Relaxed point defects in CaZrNi2Si2 (P-3m1)

Each is one defect in a periodic cell, named by the atoms that it adds and removes. Nearby atoms may have rearranged, and its site needn't be the most stable one. Unless it was free, the lattice is the bulk crystal's, which may come from another functional.

One Ca vacancy (Ca8Ni18Si18Zr9), relaxed in r2SCAN:
53
Lattice="6.1689 -3.5616 -7.0058 0 7.1232 -7.0058 6.1689 3.5616 7.0058" pbc="T T T"
Zr 6.169 3.562 -10.548
Ni 6.169 1.167 -9.196
Ni 4.095 4.759 -9.196
Ni 8.242 4.759 -9.196
Si 6.169 -1.208 -9.071
Si 4.121 2.379 -9.072
Si 8.217 2.379 -9.072
Si 2.039 5.946 -9.071
Si 6.169 5.926 -9.072
Si 10.299 5.946 -9.071
Ca 4.124 -0.019 -7.006
Ca 2.045 3.581 -7.006
Ca 6.169 3.562 -7.007
Si 6.169 1.19 -4.936
Si 4.115 4.748 -4.936
Si 8.223 4.748 -4.936
Ni 4.109 2.372 -4.774
Ni 8.229 2.372 -4.774
Ni 6.169 5.94 -4.774
Ni 6.169 -1.171 -4.729
Ni 2.07 5.928 -4.729
Ni 10.267 5.928 -4.729
Zr 4.108 -0.008 -3.503
Zr 8.23 -0.008 -3.503
Zr 2.047 3.562 -3.503
Zr 6.169 3.562 -3.503
Zr 10.291 3.562 -3.503
Zr 4.108 7.132 -3.503
Zr 8.23 7.132 -3.503
Ni 2.07 1.195 -2.277
Ni 10.267 1.195 -2.277
Ni 6.169 8.294 -2.277
Ni 6.169 1.183 -2.232
Ni 4.109 4.751 -2.232
Ni 8.229 4.751 -2.232
Si 4.115 2.376 -2.07
Si 8.223 2.376 -2.07
Si 6.169 5.933 -2.07
Ca 4.09 0 0
Ca 8.247 0 0
Ca 2.045 3.542 0
Ca 6.169 3.562 0.001
Ca 4.124 7.142 0
Si 2.039 1.177 2.065
Si 6.169 1.197 2.066
Si 10.299 1.177 2.065
Si 4.121 4.744 2.066
Si 8.217 4.744 2.066
Si 6.169 8.331 2.065
Ni 4.095 2.364 2.19
Ni 8.242 2.364 2.19
Ni 6.169 5.956 2.19
Zr 6.169 3.562 3.542

One Zr vacancy (Ca9Ni18Si18Zr8), relaxed in r2SCAN:
53
Lattice="6.1689 -3.5616 -7.0058 0 7.1232 -7.0058 6.1689 3.5616 7.0058" pbc="T T T"
Ca 6.169 3.562 -13.924
Si 6.169 1.34 -11.79
Si 4.245 4.672 -11.79
Si 8.092 4.672 -11.79
Ni 6.169 1.163 -9.246
Si 4.245 2.451 -9.228
Si 8.092 2.451 -9.228
Ni 4.092 4.761 -9.246
Ni 8.246 4.761 -9.246
Si 6.169 5.783 -9.228
Si 6.169 -1.195 -9.062
Si 2.049 5.94 -9.062
Si 10.288 5.94 -9.062
Ca 6.169 3.562 -7.093
Ca 4.12 0 -7.006
Ca 8.218 0 -7.006
Ca 2.06 3.568 -7.006
Ca 10.278 3.568 -7.006
Ca 4.109 7.117 -7.006
Ca 8.229 7.117 -7.006
Si 6.169 1.195 -4.949
Si 4.119 4.745 -4.949
Si 8.218 4.745 -4.949
Ni 6.169 -1.163 -4.766
Ni 4.115 2.376 -4.779
Ni 8.223 2.376 -4.779
Ni 2.077 5.924 -4.766
Ni 6.169 5.934 -4.779
Ni 10.261 5.924 -4.766
Zr 4.113 -0.001 -3.503
Zr 8.225 -0.001 -3.503
Zr 2.056 3.563 -3.503
Zr 6.169 3.562 -3.51
Zr 10.282 3.563 -3.503
Zr 4.111 7.123 -3.503
Zr 8.226 7.123 -3.503
Ni 6.169 1.186 -2.257
Ni 4.111 4.749 -2.257
Ni 8.226 4.749 -2.257
Ni 2.054 1.186 -2.227
Ni 10.284 1.186 -2.227
Ni 6.169 8.313 -2.227
Si 4.112 2.374 -2.058
Si 8.226 2.374 -2.058
Si 6.169 5.937 -2.058
Ca 6.169 3.562 0
Si 6.169 1.186 2.058
Si 4.112 4.749 2.058
Si 8.226 4.749 2.058
Ni 4.111 2.374 2.257
Ni 8.226 2.374 2.257
Ni 6.169 5.937 2.257
Zr 6.169 3.562 3.51

One Ni vacancy (Ca9Ni17Si18Zr9), relaxed in r2SCAN:
53
Lattice="6.1689 -3.5616 -7.0058 0 7.1232 -7.0058 6.1689 3.5616 7.0058" pbc="T T T"
Zr 6.169 3.666 -10.58
Ni 6.169 1.21 -9.299
Ni 4.127 4.757 -9.307
Ni 8.211 4.757 -9.307
Si 6.169 -1.187 -9.101
Si 4.134 2.396 -9.133
Si 8.204 2.396 -9.133
Si 2.086 5.943 -9.133
Si 10.252 5.943 -9.133
Si 6.169 5.936 -8.936
Ca 2.067 3.568 -7.026
Ca 6.169 3.562 -7.03
Ca 10.27 3.568 -7.026
Si 4.108 4.746 -4.968
Si 8.229 4.746 -4.968
Si 6.169 1.29 -4.939
Ni 6.169 5.936 -4.888
Ni 4.098 2.382 -4.829
Ni 8.239 2.382 -4.829
Ni 2.056 5.92 -4.829
Ni 10.282 5.92 -4.829
Zr 4.203 -0.052 -3.574
Zr 8.135 -0.052 -3.574
Zr 2.062 3.565 -3.534
Zr 6.169 3.624 -3.508
Zr 10.276 3.565 -3.534
Zr 4.167 7.092 -3.508
Zr 8.171 7.092 -3.508
Ni 2.076 1.176 -2.293
Ni 6.169 1.171 -2.302
Ni 10.262 1.176 -2.293
Ni 4.098 4.741 -2.231
Ni 8.239 4.741 -2.231
Ni 6.169 8.327 -2.231
Si 4.121 2.345 -2.127
Si 8.217 2.345 -2.127
Si 6.169 5.936 -2.012
Ca 4.113 0 -0.024
Ca 8.225 0 -0.024
Ca 6.169 3.549 -0.021
Ca 2.072 3.571 -0.042
Ca 10.266 3.571 -0.042
Si 6.169 1.192 2.038
Si 2.145 1.136 2.066
Si 10.193 1.136 2.066
Si 4.097 4.74 2.063
Si 8.24 4.74 2.063
Si 6.169 8.328 2.063
Ni 4.126 2.383 2.176
Ni 8.211 2.383 2.176
Ni 6.169 5.936 2.22
Zr 6.169 3.555 3.472
Ca 6.169 3.544 6.964

One Si vacancy (Ca9Ni18Si17Zr9), relaxed in r2SCAN:
53
Lattice="6.1689 -3.5616 -7.0058 0 7.1232 -7.0058 6.1689 3.5616 7.0058" pbc="T T T"
Zr 6.169 3.719 -10.458
Ni 6.169 1.21 -9.256
Ni 3.989 4.678 -9.307
Ni 8.348 4.678 -9.307
Si 4.129 2.362 -9.078
Si 8.209 2.362 -9.078
Si 2.053 5.957 -9.078
Si 10.284 5.957 -9.078
Si 6.169 -1.187 -9.03
Ca 4.099 0.008 -6.991
Ca 6.169 3.581 -7.007
Ca 0 7.107 -6.991
Ca 4.129 7.114 -7.007
Ca 8.209 7.114 -7.007
Ni 6.169 -1.187 -5.062
Si 4.093 4.738 -4.961
Si 8.244 4.738 -4.961
Si 6.169 1.19 -4.932
Ni 4.106 2.366 -4.761
Ni 8.231 2.366 -4.761
Ni 2.046 5.935 -4.761
Ni 6.169 5.936 -4.812
Ni 10.291 5.935 -4.761
Zr 4.249 -0.079 -3.452
Zr 8.089 -0.079 -3.452
Zr 2.049 3.557 -3.498
Zr 6.169 3.591 -3.517
Zr 10.289 3.557 -3.498
Zr 4.138 7.108 -3.517
Zr 8.199 7.108 -3.517
Ni 2.076 1.176 -2.25
Ni 10.262 1.176 -2.25
Ni 6.169 1.33 -2.301
Ni 4.102 4.743 -2.212
Ni 8.236 4.743 -2.212
Ni 6.169 8.322 -2.212
Si 4.093 2.367 -2.072
Si 8.244 2.367 -2.072
Si 6.169 5.936 -2.046
Ca 2.07 3.57 0.015
Ca 6.169 3.584 0.011
Ca 4.132 7.112 0.011
Ca 8.206 7.112 0.011
Si 6.169 1.209 2.045
Si 2.059 1.186 2.073
Si 10.279 1.186 2.073
Si 4.066 4.722 2.126
Si 8.272 4.722 2.126
Si 6.169 8.364 2.126
Ni 4.109 2.384 2.245
Ni 8.229 2.384 2.245
Ni 6.169 5.936 2.263
Zr 6.169 3.57 3.507
